Relaxed structures: Pmn21 Ag3AsS4(110) on P42/nmc HfO2(101)

1 cell of Ag3AsS4(110) on 3 of HfO2(101), with [001] along [10-1]; the film is strained by +2.8% and −4.5% in the plane and +0.4% along its normal. The learned potential PET-MAD placed the film on the substrate, for up to three pairs of terminations. DFT then relaxed up to 6 Å on each side of the interface, with the rest of the substrate held and the rest of the film rigid, and the same atoms of each slab alone.

The strained slab of Pmn21 Ag3AsS4(110) alone (30 Ag, 10 As and 40 S atoms), relaxed in r2SCAN+rVV10:
80
Lattice="0 6.265 0 -10.6927 0 0 0 0 38.4" pbc="T T F"
S -5.424 0.805 6.697
S -8.4 4.171 7.176
Ag -6.214 3.046 7.398
Ag -7.549 0.216 7.787
S -2.097 0.757 7.769
S -4.115 4.205 8.201
As -4.113 0.133 8.299
Ag -1.987 3.043 8.671
As -8.925 3.55 9.187
S -9.043 1.373 9.328
S -0.215 4.369 9.648
Ag -0.78 0.62 9.843
Ag -5.269 3.217 10.326
S -4.669 0.773 10.36
S -7.474 4.356 10.637
Ag -7.153 0.708 10.918
Ag -1.231 3.74 11.874
Ag -3.025 0.101 12.296
S -0.783 1.16 12.251
S -3.675 3.943 12.264
Ag -7.975 3.246 12.793
S -8.06 0.821 13.362
S -10.184 4.291 13.648
As -10.146 0.2 13.706
As -4.237 3.333 14.299
S -4.215 1.157 14.351
S -6.325 3.955 14.636
Ag -6.409 0.107 15.208
S -0.012 0.817 15.742
Ag -0.646 3.217 15.703
S -2.884 4.287 15.745
Ag -2.506 0.594 16.138
Ag -7.077 3.739 17.046
S -6.68 1.16 17.445
Ag -8.921 0.101 17.49
S -9.572 3.943 17.457
Ag -3.179 3.246 17.987
S -3.264 0.821 18.556
S -5.388 4.291 18.841
As -5.35 0.2 18.9
S -10.112 1.157 19.545
As -10.133 3.333 19.493
S -1.529 3.955 19.83
Ag -1.613 0.107 20.402
S -5.909 0.817 20.936
Ag -6.543 3.217 20.897
S -8.78 4.287 20.939
Ag -8.403 0.594 21.332
Ag -2.281 3.739 22.24
S -1.884 1.16 22.639
Ag -4.125 0.101 22.684
S -4.776 3.943 22.651
Ag -9.076 3.246 23.181
S -9.161 0.821 23.75
S -0.593 4.291 24.036
As -0.554 0.2 24.094
S -5.316 1.157 24.738
As -5.338 3.333 24.687
S -7.426 3.955 25.024
Ag -7.51 0.107 25.596
S -1.113 0.817 26.13
Ag -1.747 3.217 26.091
S -3.984 4.287 26.133
Ag -3.607 0.594 26.526
Ag -8.365 3.861 27.477
S -8.015 1.246 27.727
S -0.154 3.931 28.044
Ag -10.187 0.093 28.078
Ag -4.048 3.773 28.565
S -4.584 1.268 28.748
S -6.463 4.538 29.054
As -6.571 0.45 29.182
Ag -2.857 6.157 29.739
As -0.687 3.254 30.098
S -0.698 1.067 30.188
Ag -7.961 3.405 30.618
S -2.697 3.887 30.641
Ag -9.272 6.182 31.025
S -7.108 1.081 31.191
S -10.092 3.944 31.716
